Relaxed structures from a DFT study of the 180° domain wall on (11-20) in wurtzite Al0.583Mg0.208Hf0.208N

They can include metastable forms and reference structures, such as a clean host or a free molecule. Learned potentials proposed many of the starting structures, and made any amorphous part.

The alloy with the wall at one place (Al70Hf25Mg25N120), relaxed in r2SCAN+rVV10:
240
Lattice="10.0386 0 0.0068 0 11.3435 0 0.0164 2.835 24.6265" pbc="T T T"
N 7.654 3.093 0.831
Al 2.215 4.926 0.81
Al 7.254 4.96 0.789
Al 4.72 8.814 0.84
N 2.704 9.027 0.827
Al 2.193 10.836 0.824
Hf 7.654 10.773 0.816
N 0.186 10.855 0.83
N 2.672 3.113 0.871
Mg 9.884 3.141 0.886
Mg 4.835 3.254 0.92
N 0.324 5.129 0.902
N 5.369 5.191 0.874
Hf 0.024 8.756 0.87
N 8.03 8.845 0.88
N 5.482 10.566 0.861
N 7.881 5.934 2.338
N 2.78 0.313 2.425
Al 2.192 2.181 2.428
Al 7.283 2.241 2.429
N 2.896 5.867 2.377
Al 4.793 5.948 2.404
Al 9.769 5.957 2.43
Hf 4.83 0.301 2.519
N 0.374 2.095 2.512
N 0.474 7.725 2.545
N 5.011 7.904 2.487
Mg 7.19 7.878 2.466
N 7.846 0.372 2.637
Al 9.839 0.405 2.623
Hf 2.536 7.909 2.553
N 5.396 2.201 2.65
N 7.799 3.104 4.015
N 5.31 4.971 3.971
N 2.825 3.001 4.115
Al 4.743 3.142 4.136
Mg 9.859 3.075 4.127
Hf 2.204 4.967 4.101
N 0.131 5.134 4.146
Hf 7.371 5.085 4.085
N 0.354 10.814 4.14
N 7.71 8.843 4.18
Mg 9.769 8.816 4.165
Al 4.835 8.871 4.18
N 2.93 9.028 4.201
Al 7.328 10.639 4.196
N 5.408 10.708 4.232
Al 2.228 10.791 4.161
N 2.881 11.748 5.622
Hf 7.327 2.176 5.726
N 5.342 7.926 5.723
Al 7.266 7.92 5.709
Al 2.243 2.161 5.793
N 5.274 2.217 5.774
N 2.748 5.829 5.787
Mg 4.795 5.918 5.767
Al 9.784 5.979 5.84
N 0.267 7.748 5.797
Mg 2.302 7.821 5.778
N 7.916 11.562 5.753
Al 4.726 11.693 5.753
Al 9.861 11.686 5.752
N 0.332 2.156 5.867
N 7.839 6.08 5.901
N 5.407 10.774 7.247
N 7.973 3.259 7.33
N 7.831 8.858 7.302
Al 7.308 10.703 7.339
N 0.227 10.815 7.341
N 2.782 3.147 7.406
Al 9.905 3.124 7.409
Al 4.707 3.183 7.424
N 5.434 4.879 7.361
N 0.301 5.002 7.419
Al 2.226 4.996 7.377
Al 7.25 5.023 7.404
Hf 10.01 8.823 7.414
Hf 4.7 8.86 7.422
Mg 2.29 10.849 7.391
N 2.652 8.776 7.575
N 2.728 5.972 8.915
N 0.249 2.141 8.952
Al 2.198 2.133 9.027
Hf 7.396 2.221 9.046
N 5.367 2.361 9.009
Mg 4.802 5.866 8.995
Hf 7.394 7.801 8.99
N 7.876 11.509 8.967
Al 9.88 11.637 9.01
Mg 4.742 11.711 9.003
N 7.857 5.811 9.078
Al 9.812 5.843 9.07
Al 2.231 7.774 9.112
N 5.382 7.882 9.117
N 2.761 11.775 9.052
N 0.229 7.736 9.181
Al 7.299 10.646 10.542
N 7.957 8.843 10.648
N 5.415 10.471 10.599
N 0.207 10.631 10.602
Mg 2.285 10.668 10.627
N 2.798 2.986 10.703
Al 4.756 3.108 10.671
Mg 9.877 3.09 10.747
N 7.842 3.245 10.657
Al 7.161 4.926 10.71
Hf 2.375 5.006 10.683
N 0.349 5.109 10.681
N 2.814 8.617 10.697
Al 4.689 8.739 10.682
Al 9.887 8.81 10.724
N 5.249 4.971 10.806
N 5.277 2.158 12.147
N 7.764 11.553 12.107
Al 9.818 11.585 12.162
Mg 7.37 2.23 12.307
N 7.869 5.827 12.274
Al 9.825 5.907 12.257
N 2.829 6.072 12.341
N 0.246 7.807 12.322
Al 2.275 7.815 12.292
N 5.306 7.827 12.278
Hf 7.362 7.771 12.268
Hf 4.901 11.586 12.258
N 0.351 1.972 12.364
Al 2.275 2.023 12.361
Al 4.742 5.947 12.352
N 2.864 11.559 12.436
N 9.906 4.871 13.838
N 9.853 10.558 13.821
Al 7.911 4.807 13.942
N 4.988 5.122 13.942
Al 0.462 8.83 13.911
Hf 7.831 10.756 13.936
Al 0.419 2.979 13.978
N 2.349 2.957 14.015
Mg 5.357 3.134 13.986
Al 5.303 8.73 14.002
N 2.41 8.77 14.002
N 7.268 8.784 14.022
N 7.416 3.105 14.083
Mg 2.938 4.902 14.055
Al 2.952 10.637 14.065
N 4.986 10.571 14.131
N 9.798 7.872 15.449
N 9.816 2.246 15.547
N 4.996 7.722 15.539
Mg 0.471 11.715 15.493
Al 2.955 2.146 15.613
Al 7.98 2.311 15.617
N 7.442 5.732 15.599
Al 5.401 5.797 15.55
Hf 0.375 5.859 15.564
Al 3.049 7.8 15.568
N 2.531 11.587 15.597
N 7.286 11.82 15.605
N 4.829 2.117 15.702
Hf 7.706 7.717 15.684
Al 5.353 11.719 15.654
N 2.376 6.047 15.796
N 4.869 4.891 17.082
N 2.442 8.886 17.112
N 2.451 3.092 17.217
Al 5.421 3.082 17.196
Hf 0.343 8.821 17.22
N 9.771 10.698 17.189
Al 3.081 10.772 17.163
Mg 0.391 3.065 17.28
N 7.373 3.095 17.327
Al 2.997 4.881 17.25
Al 7.928 4.918 17.296
N 9.811 5.094 17.317
Mg 5.328 8.768 17.324
N 5.032 10.795 17.272
Hf 7.754 10.77 17.296
N 7.551 8.72 17.424
N 2.499 11.68 18.719
Al 2.954 2.233 18.8
N 4.868 2.192 18.845
Mg 5.377 5.881 18.805
N 7.464 6.021 18.776
Mg 0.424 11.726 18.798
Al 7.978 2.204 18.933
N 2.358 5.708 18.904
Al 0.426 5.812 18.914
Hf 2.825 7.722 18.9
N 4.745 7.791 18.93
Al 5.401 11.736 18.868
N 10.023 7.742 18.981
Al 8.027 7.789 19.011
N 7.348 11.707 19.043
N 9.808 2.23 19.062
Al 5.39 3.098 20.4
N 9.858 4.95 20.439
N 9.971 10.534 20.445
Hf 2.856 10.673 20.442
N 4.894 10.756 20.415
N 7.29 2.998 20.518
N 2.362 3.11 20.48
Al 0.446 3.183 20.464
N 4.939 4.856 20.515
Hf 7.807 5.02 20.531
Mg 5.5 8.714 20.55
N 7.58 8.786 20.532
Al 8.046 10.611 20.471
Al 3.049 4.931 20.569
Al 0.353 8.693 20.642
N 2.275 8.694 20.644
N 4.767 13.492 21.977
N 2.554 5.921 22.126
Hf 5.549 11.605 22.13
Hf 0.261 11.67 22.09
N 7.657 11.694 22.054
N 2.333 11.781 22.074
Al 2.851 13.597 22.076
Al 8.011 13.6 22.068
Mg 0.454 5.969 22.154
Mg 5.326 6.06 22.187
N 7.452 6.057 22.224
Al 8.001 7.87 22.218
N 9.869 7.927 22.225
N 9.897 13.712 22.173
Al 3.001 7.78 22.272
N 4.816 8.027 22.289
N 7.373 3.218 23.59
N 2.429 3.169 23.748
Hf 5.291 3.166 23.702
Al 0.449 3.305 23.719
N 9.848 4.956 23.772
Al 2.915 5.101 23.801
Al 8.009 5.132 23.764
N 2.352 8.626 23.787
Al 0.472 8.686 23.787
N 7.381 8.669 23.759
Al 5.471 8.802 23.808
Mg 7.942 10.542 23.813
N 0.083 10.562 23.762
Mg 2.815 10.589 23.754
N 4.798 5.002 23.86
N 5.005 10.721 23.877

The alloy with the wall at one place (Al70Hf25Mg25N120), relaxed in r2SCAN+rVV10:
240
Lattice="10.0386 0 0.0006 0 11.3435 -0.0148 0.0012 2.8029 24.6384" pbc="T T T"
N 0.232 4.882 0.615
N 0.29 10.556 0.68
N 2.857 2.966 0.817
Al 9.777 3.029 0.808
Mg 2.418 4.886 0.829
N 2.837 8.792 0.831
Al 9.942 8.775 0.756
Hf 7.48 10.728 0.839
Mg 4.885 3.088 0.866
Al 7.205 4.859 0.874
N 5.319 5.12 0.871
Al 4.746 8.75 0.897
Al 2.244 10.643 0.864
N 7.793 3.135 0.994
N 7.949 8.714 0.977
N 5.39 10.54 1.044
N 0.382 7.821 2.282
Mg 9.969 0.432 2.373
Al 2.258 2.224 2.383
N 0.419 2.352 2.38
Hf 9.978 5.782 2.38
N 5.246 7.734 2.387
Al 2.342 7.801 2.392
N 2.793 11.599 2.415
Al 4.722 0.319 2.518
N 7.884 0.465 2.489
N 7.888 5.77 2.465
Al 4.683 5.853 2.466
N 5.375 2.049 2.583
Al 7.249 2.268 2.558
N 2.767 5.981 2.61
Hf 7.243 7.689 2.59
N 5.372 4.882 3.915
Al 4.782 3.072 4.043
N 2.534 8.825 4.017
Al 2.229 10.766 4.013
N 2.861 3.087 4.079
Al 7.236 4.876 4.101
Hf 0.039 8.745 4.144
Mg 4.705 8.835 4.084
N 0.331 10.686 4.073
Hf 7.348 10.743 4.131
N 5.32 10.79 4.091
N 7.76 3.095 4.198
Mg 9.849 3.068 4.166
Al 2.302 4.909 4.161
N 0.417 5.079 4.202
N 7.921 8.717 4.245
N 7.87 6.01 5.592
N 2.871 11.676 5.57
Al 4.789 11.717 5.646
Al 2.286 2.23 5.708
N 5.302 2.197 5.72
Al 7.227 2.191 5.741
Mg 4.87 5.788 5.685
N 5.268 7.782 5.692
Mg 9.82 11.703 5.733
N 2.78 5.703 5.809
Al 9.838 5.891 5.755
Hf 2.541 7.691 5.806
Al 7.14 7.796 5.812
N 7.739 11.691 5.84
N 0.471 2.189 5.895
N 0.4 7.732 5.932
N 5.278 10.755 7.221
N 7.95 2.969 7.332
Al 4.739 3.144 7.263
Al 9.864 3.103 7.32
N 0.224 4.921 7.29
Al 7.207 10.633 7.31
Hf 2.362 10.661 7.306
N 2.843 3.103 7.405
N 5.447 4.834 7.383
Al 2.173 4.931 7.431
Hf 7.428 4.992 7.391
Mg 4.923 8.715 7.447
N 7.794 8.775 7.374
N 0.321 10.513 7.357
N 2.835 8.71 7.531
Al 9.747 8.683 7.476
N 5.426 2.221 8.821
Al 7.31 2.183 8.875
N 7.664 11.638 8.895
Hf 9.737 11.621 8.943
Al 2.251 2.269 9.003
N 2.649 5.9 9.001
Mg 4.766 6.029 9.002
N 0.348 7.961 9.045
Hf 4.909 11.601 9.023
N 2.822 11.78 8.965
N 0.339 2.255 9.057
N 7.792 6.035 9.081
Mg 9.9 5.978 9.056
Al 2.212 7.76 9.115
Al 7.239 7.846 9.125
N 5.415 7.96 9.201
N 7.764 3.194 10.439
N 2.829 3.149 10.627
Hf 4.904 3.195 10.561
Al 9.78 3.257 10.573
Al 7.314 5.149 10.648
N 2.814 8.624 10.645
N 7.918 8.617 10.648
Al 9.794 8.697 10.649
N 0.167 10.586 10.592
Mg 2.391 10.579 10.627
N 0.352 4.904 10.66
Al 2.193 5.039 10.652
N 5.437 5.033 10.681
Al 4.737 8.754 10.701
Mg 7.354 10.502 10.662
N 5.201 10.635 10.804
N 4.958 2.054 12.328
Al 2.849 2.233 12.305
Hf 7.769 2.312 12.327
N 2.504 5.911 12.336
Al 2.924 7.737 12.288
Al 8.007 7.764 12.304
Hf 0.209 11.658 12.314
N 7.471 11.707 12.329
N 2.284 11.825 12.304
N 9.821 2.361 12.356
Mg 0.306 5.939 12.382
N 7.544 5.914 12.361
Mg 5.364 6.077 12.406
N 9.901 7.932 12.372
N 4.8 8.005 12.408
Al 5.528 11.552 12.383
N 7.339 8.726 13.843
N 2.439 3.123 13.936
Al 2.882 5.032 13.934
Al 8.022 5.03 13.93
Al 0.391 8.749 13.914
N 2.305 8.717 13.877
Al 5.461 8.798 13.894
N 0.012 10.581 13.96
Hf 2.836 10.737 13.951
N 4.968 10.728 14
Mg 7.939 10.664 14.025
Hf 5.259 3.142 14.077
Al 0.425 3.202 14.051
N 9.84 4.899 14.053
N 4.77 5.055 14.108
N 7.31 3.19 14.163
N 7.296 5.904 15.49
N 4.987 7.817 15.506
N 9.843 2.319 15.631
N 2.478 5.838 15.629
Mg 0.421 5.91 15.641
Al 5.352 5.955 15.612
Hf 2.913 7.796 15.613
Hf 7.869 7.892 15.594
N 9.92 7.948 15.608
N 2.386 11.753 15.587
Al 7.983 2.142 15.69
Al 2.856 2.201 15.661
Al 5.487 11.629 15.662
Mg 0.337 11.661 15.663
N 7.405 11.691 15.734
N 4.802 2.118 15.753
N 2.293 3.213 17.112
N 4.911 10.719 17.142
Al 0.431 3.174 17.214
N 4.923 4.988 17.24
Hf 7.862 4.965 17.219
Mg 2.874 10.637 17.233
N 7.321 2.994 17.288
Al 5.385 3.111 17.278
Al 2.936 4.966 17.261
Al 0.372 8.733 17.301
N 2.255 8.661 17.327
Mg 5.41 8.776 17.312
Al 7.949 10.699 17.251
N 9.857 4.976 17.401
N 7.496 8.862 17.384
N 9.871 10.568 17.369
N 9.878 2.238 18.846
N 4.886 2.253 18.78
N 7.259 6.074 18.824
N 7.397 11.659 18.819
Al 7.94 2.147 18.884
Mg 2.859 2.304 18.871
Al 0.459 5.906 18.932
N 2.361 5.903 18.888
Al 5.297 5.987 18.88
N 4.732 7.715 18.859
Al 2.901 7.766 18.87
Al 7.981 7.84 18.907
N 9.883 7.765 18.914
Hf 5.189 11.649 18.875
Hf 0.498 11.618 18.959
N 2.526 11.554 19.064
N 9.815 4.961 20.432
N 2.301 8.76 20.421
N 7.465 2.944 20.516
Mg 5.331 3.094 20.541
Al 0.427 3.166 20.507
N 2.258 3.263 20.516
Al 2.952 4.968 20.537
Hf 7.799 4.974 20.522
N 4.907 5.123 20.508
Mg 5.386 8.59 20.541
Al 0.388 8.683 20.524
Hf 7.819 10.582 20.506
N 7.488 8.602 20.567
Al 2.957 10.564 20.619
N 9.879 10.586 20.647
N 4.894 10.591 20.667
N 4.816 13.278 22.11
Mg 2.768 13.409 22.051
N 9.937 13.41 22.136
Al 7.984 13.471 22.125
N 2.424 5.786 22.195
Al 5.392 5.944 22.16
N 7.316 6.017 22.172
Al 8.029 7.729 22.193
Hf 2.823 7.763 22.188
N 9.934 7.888 22.159
N 2.323 11.382 22.203
Al 0.471 11.546 22.227
Al 5.342 11.549 22.193
N 7.304 11.641 22.167
Mg 0.355 5.815 22.264
N 4.838 7.752 22.336
N 4.884 4.926 23.613
N 7.241 2.915 23.652
Hf 5.035 2.955 23.78
Al 0.508 3.06 23.756
Al 2.905 4.923 23.83
Mg 7.799 4.911 23.833
N 7.36 8.571 23.794
Al 0.443 8.726 23.752
Al 5.378 8.684 23.849
N 2.338 8.881 23.815
Hf 7.779 10.528 23.814
Al 2.951 10.618 23.784
N 5 10.605 23.842
N 9.853 10.577 23.764
N 2.548 3.031 23.915
N 9.885 4.749 23.902

The alloy with the wall at one place (Al70Hf25Mg25N120), relaxed in r2SCAN+rVV10:
240
Lattice="10.0386 0 0 0 11.3435 0 0.0026 2.7708 24.642" pbc="T T T"
N 0.234 4.883 0.614
N 0.292 10.556 0.68
N 2.859 2.965 0.816
Al 9.779 3.03 0.809
Mg 2.418 4.885 0.828
N 2.839 8.792 0.831
Al 9.945 8.776 0.755
Hf 7.483 10.729 0.837
Mg 4.887 3.089 0.863
Al 7.207 4.859 0.874
N 5.321 5.12 0.868
Al 4.748 8.751 0.894
Al 2.246 10.643 0.865
N 7.796 3.136 0.996
N 7.951 8.715 0.976
N 5.392 10.541 1.041
N 0.382 7.821 2.282
Mg 9.972 0.433 2.374
Al 2.258 2.224 2.383
N 0.419 2.354 2.383
Hf 9.977 5.782 2.378
N 5.246 7.734 2.384
Al 2.342 7.8 2.392
N 2.792 11.598 2.433
Al 4.723 0.32 2.513
N 7.886 0.467 2.488
N 7.887 5.772 2.467
Al 4.684 5.854 2.462
N 5.377 2.05 2.578
Al 7.252 2.27 2.56
N 2.768 5.981 2.609
Hf 7.242 7.691 2.589
N 5.372 4.882 3.911
Al 4.783 3.072 4.039
N 2.532 8.823 4.017
Al 2.228 10.764 4.02
N 2.859 3.086 4.078
Al 7.235 4.878 4.106
Hf 0.035 8.744 4.144
Mg 4.701 8.837 4.079
N 0.331 10.684 4.075
Hf 7.347 10.747 4.13
N 5.319 10.793 4.084
N 7.762 3.099 4.205
Mg 9.848 3.07 4.171
Al 2.301 4.91 4.159
N 0.416 5.082 4.202
N 7.917 8.72 4.246
N 7.866 6.013 5.598
N 2.863 11.672 5.583
Al 4.782 11.72 5.638
Al 2.274 2.225 5.702
N 5.307 2.198 5.709
Mg 4.869 5.79 5.675
N 5.26 7.78 5.683
Mg 9.83 11.698 5.737
Al 7.232 2.193 5.75
N 2.777 5.706 5.81
Al 9.83 5.893 5.753
Hf 2.53 7.694 5.808
Al 7.131 7.796 5.811
N 7.752 11.696 5.838
N 0.46 2.19 5.903
N 0.392 7.736 5.935
Al 4.725 3.151 7.241
N 5.291 10.741 7.185
N 0.218 4.907 7.277
Al 7.209 10.629 7.29
Hf 2.365 10.667 7.341
N 7.949 2.968 7.369
N 2.84 3.102 7.386
Al 9.87 3.091 7.35
N 5.449 4.834 7.37
Al 2.155 4.916 7.416
Hf 7.437 4.997 7.411
Mg 4.905 8.724 7.426
N 7.781 8.778 7.378
N 0.317 10.522 7.382
N 2.818 8.711 7.54
Al 9.723 8.692 7.484
N 5.333 2.224 8.782
Al 7.244 2.204 8.884
Mg 4.761 6.043 8.927
Hf 9.703 11.65 8.94
N 7.599 11.665 8.894
Al 2.326 2.209 8.968
N 2.542 5.907 8.998
Mg 10.023 5.955 9.043
N 0.28 7.955 9.038
Hf 5.016 11.578 9.002
N 2.906 11.743 8.994
N 0.399 2.24 9.057
N 7.786 6.029 9.098
Al 2.179 7.769 9.096
Al 7.223 7.813 9.108
N 5.352 7.944 9.154
N 7.289 3.224 10.522
Hf 5.162 3.208 10.598
N 9.9 10.581 10.612
N 2.527 3.136 10.685
Al 0.546 3.229 10.702
N 9.874 4.853 10.725
Al 2.853 5.114 10.714
N 4.731 5.071 10.713
Al 8.036 5.088 10.701
Al 0.371 8.716 10.739
Mg 2.939 10.535 10.735
Mg 7.668 10.561 10.732
N 2.29 8.635 10.76
N 7.395 8.614 10.782
Al 5.488 8.732 10.806
N 5.134 10.639 10.838
N 4.84 2.053 12.331
Al 2.879 2.21 12.326
N 10.001 2.315 12.345
Hf 7.941 2.371 12.294
N 7.507 5.889 12.339
Mg 5.414 6.061 12.341
Al 2.935 7.77 12.269
Al 7.998 7.768 12.29
Hf 0.316 11.611 12.297
N 2.365 11.761 12.305
Mg 0.371 5.934 12.359
N 2.461 5.937 12.368
N 9.852 7.935 12.354
N 4.787 8.018 12.376
Al 5.543 11.593 12.382
N 7.453 11.804 12.356
Al 2.903 5.027 13.942
Al 8.034 5.032 13.917
Al 0.383 8.739 13.915
N 2.305 8.707 13.89
N 7.34 8.728 13.855
Al 5.464 8.793 13.895
N 2.457 3.12 13.957
N 9.854 4.887 14.031
N 0.02 10.575 13.954
Hf 2.876 10.716 13.987
N 4.998 10.728 14.004
Mg 7.946 10.681 14.009
Hf 5.289 3.128 14.051
Al 0.478 3.199 14.077
N 7.35 3.171 14.119
N 4.794 5.045 14.084
N 7.307 5.893 15.48
N 4.991 7.807 15.498
N 9.859 2.317 15.635
N 2.487 5.824 15.631
Mg 0.427 5.899 15.63
Al 5.362 5.943 15.596
Hf 2.917 7.782 15.617
Hf 7.872 7.886 15.594
N 9.925 7.938 15.606
N 2.399 11.756 15.598
N 4.83 2.121 15.739
Al 8.001 2.139 15.678
Al 2.883 2.202 15.665
Al 5.512 11.629 15.663
Mg 0.349 11.657 15.658
N 7.426 11.69 15.735
N 2.309 3.207 17.118
N 4.921 10.718 17.139
Al 0.446 3.169 17.218
N 4.934 4.987 17.233
Hf 7.874 4.963 17.216
Mg 2.883 10.634 17.239
Al 7.963 10.695 17.249
N 7.335 2.993 17.276
Al 5.4 3.11 17.27
Al 2.948 4.96 17.264
Al 0.379 8.728 17.299
N 2.262 8.657 17.327
Mg 5.417 8.773 17.307
N 9.869 4.973 17.397
N 7.503 8.86 17.383
N 9.883 10.563 17.366
N 9.887 2.235 18.846
N 4.899 2.252 18.773
N 7.268 6.072 18.82
N 7.408 11.657 18.817
Al 7.949 2.146 18.878
Mg 2.871 2.3 18.873
Al 0.467 5.904 18.93
N 2.37 5.901 18.888
Al 5.305 5.985 18.875
N 4.74 7.714 18.855
Al 2.909 7.764 18.87
Al 7.989 7.838 18.906
N 9.891 7.762 18.912
Hf 5.202 11.647 18.873
Hf 0.507 11.615 18.957
N 2.534 11.552 19.066
N 9.822 4.96 20.43
N 2.308 8.758 20.42
N 7.472 2.943 20.511
Mg 5.339 3.093 20.537
Al 0.434 3.165 20.506
N 2.266 3.261 20.515
Al 2.959 4.967 20.536
Hf 7.806 4.973 20.52
N 4.915 5.122 20.504
Mg 5.392 8.588 20.538
Al 0.394 8.681 20.523
Hf 7.826 10.581 20.505
N 7.494 8.601 20.566
Al 2.965 10.563 20.619
N 9.887 10.584 20.645
N 4.901 10.59 20.665
N 4.822 13.278 22.106
Mg 2.773 13.408 22.051
N 9.943 13.41 22.134
Al 7.989 13.471 22.122
N 2.429 5.785 22.193
Al 5.398 5.944 22.157
N 7.322 6.016 22.171
Al 8.035 7.729 22.192
Hf 2.828 7.762 22.188
N 9.94 7.888 22.158
N 2.329 11.381 22.202
Al 0.477 11.545 22.226
Al 5.347 11.549 22.191
N 7.31 11.641 22.165
Mg 0.36 5.815 22.263
N 4.843 7.751 22.333
N 7.246 2.916 23.649
N 4.887 4.927 23.611
Hf 5.04 2.955 23.776
Al 0.511 3.06 23.756
Al 2.908 4.922 23.829
Mg 7.803 4.912 23.833
N 7.364 8.571 23.793
Al 0.446 8.726 23.751
Al 5.382 8.684 23.847
N 2.342 8.88 23.814
Hf 7.783 10.528 23.813
Al 2.955 10.617 23.783
N 5.004 10.605 23.84
N 9.857 10.577 23.762
N 2.552 3.03 23.915
N 9.889 4.749 23.902

The alloy with the wall at one place (Al70Hf25Mg25N120), relaxed in r2SCAN+rVV10:
240
Lattice="10.0386 0 0 0 11.3435 0 0.0026 2.7708 24.642" pbc="T T T"
N 0.238 4.88 0.619
N 0.296 10.555 0.685
N 2.865 2.964 0.821
Al 9.783 3.027 0.812
Mg 2.425 4.884 0.833
N 2.845 8.791 0.838
Al 9.948 8.775 0.761
Hf 7.486 10.728 0.845
Mg 4.893 3.086 0.87
Al 7.212 4.857 0.878
N 5.325 5.118 0.874
Al 4.754 8.749 0.902
Al 2.251 10.642 0.868
N 7.799 3.133 1.001
N 7.955 8.713 0.983
N 5.396 10.54 1.048
N 0.389 7.821 2.288
Mg 9.977 0.431 2.379
Al 2.267 2.223 2.387
N 0.427 2.35 2.383
Hf 9.985 5.782 2.383
N 5.255 7.733 2.392
Al 2.35 7.8 2.398
N 2.801 11.597 2.435
Al 4.731 0.317 2.522
N 7.892 0.463 2.497
N 7.895 5.769 2.47
Al 4.691 5.852 2.469
N 5.383 2.047 2.59
Al 7.257 2.266 2.566
N 2.775 5.981 2.614
Hf 7.251 7.688 2.598
N 5.382 4.881 3.918
N 2.543 8.823 4.024
Al 2.236 10.764 4.018
N 2.872 3.087 4.082
Al 4.792 3.071 4.051
Al 7.245 4.874 4.108
Mg 4.715 8.834 4.089
N 0.339 10.683 4.08
Hf 7.36 10.742 4.143
N 5.332 10.789 4.094
N 7.766 3.092 4.209
Mg 9.856 3.067 4.168
Al 2.311 4.909 4.164
N 0.425 5.078 4.204
Hf 0.049 8.742 4.152
N 7.931 8.716 4.254
N 7.882 6.009 5.598
N 2.88 11.674 5.573
Al 4.797 11.713 5.648
Al 2.295 2.23 5.709
N 5.31 2.193 5.733
Mg 4.878 5.788 5.684
N 5.277 7.781 5.698
Mg 9.83 11.704 5.74
Al 7.234 2.186 5.755
N 2.787 5.705 5.812
Al 9.848 5.889 5.758
Hf 2.553 7.692 5.816
Al 7.151 7.794 5.822
N 0.481 2.191 5.891
N 0.413 7.73 5.94
N 7.752 11.688 5.857
N 5.295 10.744 7.213
Al 4.751 3.147 7.277
Al 9.869 3.09 7.322
N 0.23 4.912 7.292
Al 7.219 10.625 7.324
Hf 2.368 10.665 7.312
N 7.954 2.96 7.351
N 2.855 3.103 7.407
N 5.461 4.834 7.373
Al 2.18 4.928 7.434
Hf 7.439 4.988 7.396
N 7.813 8.77 7.388
N 0.323 10.517 7.367
N 2.845 8.712 7.546
Mg 4.934 8.709 7.456
Al 9.766 8.681 7.484
N 5.434 2.248 8.858
Al 7.326 2.188 8.909
N 7.63 11.62 8.943
N 2.866 11.785 8.949
N 0.347 2.225 9.038
Al 2.25 2.251 8.985
N 2.667 5.893 9.001
Mg 4.796 6.006 8.999
Mg 9.895 5.973 9.046
Hf 4.947 11.605 9.006
Hf 9.724 11.594 8.966
N 7.783 6.023 9.098
Al 2.231 7.751 9.117
Al 7.266 7.85 9.137
N 0.357 7.951 9.055
N 5.439 7.95 9.204
N 7.865 3.174 10.47
N 0.318 10.549 10.55
N 2.763 3.138 10.649
Hf 4.829 3.144 10.609
Al 9.824 3.241 10.57
Mg 2.442 10.553 10.615
N 0.355 4.911 10.652
N 5.439 4.965 10.691
Al 2.178 5.054 10.657
Al 7.306 5.116 10.671
N 2.867 8.569 10.685
N 7.938 8.623 10.701
Al 4.738 8.697 10.725
Al 9.792 8.672 10.673
Mg 7.25 10.504 10.777
N 5.125 10.63 10.806
N 5.454 1.999 12.245
Al 2.225 7.715 12.207
Al 7.263 7.766 12.228
Hf 7.617 2.211 12.287
N 0.183 2.333 12.307
Al 2.178 2.317 12.261
N 2.682 5.894 12.301
N 7.693 5.909 12.325
Mg 9.895 5.94 12.292
Mg 4.844 6.055 12.3
N 0.345 7.929 12.277
N 5.372 7.99 12.304
Hf 0.062 11.573 12.274
Al 4.699 11.595 12.316
N 8.056 11.645 12.278
N 2.663 11.835 12.305
Al 7.975 4.998 13.931
Al 0.422 8.703 13.948
N 2.388 8.654 13.915
N 7.401 8.78 13.889
Al 5.463 8.857 13.91
N 2.434 3.132 13.963
Hf 5.229 3.106 14.029
N 9.81 4.896 14.045
Al 2.857 5.018 13.951
N 0.238 10.564 14
N 4.855 10.719 14
Al 0.407 3.218 14.097
N 7.316 3.153 14.138
N 4.771 5.021 14.1
Hf 2.643 10.724 14.055
Mg 7.993 10.67 14.051
N 7.291 5.88 15.482
N 5.031 7.805 15.491
N 9.821 2.329 15.65
N 2.472 5.826 15.63
Mg 0.417 5.904 15.63
Al 5.368 5.933 15.587
Hf 2.961 7.772 15.636
Hf 7.863 7.876 15.595
N 9.92 7.932 15.611
Al 5.457 11.615 15.631
N 4.809 2.119 15.733
Al 7.961 2.146 15.683
Al 2.86 2.22 15.681
Mg 0.326 11.691 15.721
N 7.398 11.686 15.719
N 2.361 11.796 15.689
N 2.291 3.227 17.128
N 4.923 10.717 17.14
Al 0.43 3.18 17.23
N 4.923 4.99 17.234
Hf 7.86 4.96 17.219
N 7.315 2.991 17.288
Al 5.383 3.111 17.268
Al 2.938 4.971 17.268
Al 0.374 8.73 17.3
N 2.255 8.666 17.328
Mg 5.424 8.773 17.312
Mg 2.885 10.633 17.269
Al 7.934 10.693 17.251
N 9.855 4.98 17.403
N 7.501 8.856 17.386
N 9.854 10.562 17.381
N 4.885 2.254 18.774
N 7.26 6.074 18.824
N 7.396 11.659 18.819
Al 7.939 2.147 18.884
N 9.878 2.235 18.852
Mg 2.858 2.302 18.876
Al 0.46 5.908 18.934
N 2.362 5.908 18.893
Al 5.298 5.987 18.876
N 4.731 7.716 18.854
Al 2.9 7.771 18.873
Al 7.986 7.838 18.909
N 9.887 7.765 18.917
Hf 5.194 11.651 18.875
Hf 0.498 11.614 18.966
N 2.525 11.555 19.084
N 9.817 4.96 20.434
N 2.305 8.761 20.427
N 7.466 2.944 20.518
Mg 5.331 3.094 20.538
Al 0.43 3.166 20.513
N 2.261 3.264 20.521
Al 2.954 4.97 20.54
Hf 7.8 4.974 20.523
N 4.91 5.125 20.507
Mg 5.388 8.588 20.54
Al 0.391 8.683 20.529
Hf 7.818 10.581 20.508
N 7.491 8.601 20.569
Al 2.962 10.565 20.63
N 4.901 10.591 20.669
N 9.88 10.585 20.653
N 4.822 13.278 22.111
Mg 2.773 13.408 22.055
N 9.941 13.41 22.14
Al 7.987 13.47 22.128
N 2.429 5.785 22.199
Al 5.396 5.943 22.161
N 7.32 6.016 22.175
Al 8.033 7.729 22.195
Hf 2.828 7.763 22.193
N 9.938 7.887 22.163
N 2.328 11.382 22.212
Al 0.475 11.545 22.233
Al 5.348 11.549 22.196
N 7.309 11.639 22.171
Mg 0.359 5.814 22.267
N 4.843 7.751 22.338
N 4.89 4.925 23.616
N 7.247 2.914 23.656
Hf 5.043 2.953 23.782
Al 0.513 3.059 23.761
Al 2.911 4.922 23.833
Mg 7.804 4.91 23.837
N 7.365 8.57 23.797
Al 0.447 8.725 23.756
N 2.344 8.88 23.82
Hf 7.783 10.528 23.819
Al 2.957 10.617 23.791
N 5.007 10.604 23.846
N 9.858 10.576 23.769
N 2.553 3.03 23.919
N 9.89 4.748 23.905
Al 5.385 8.682 23.852
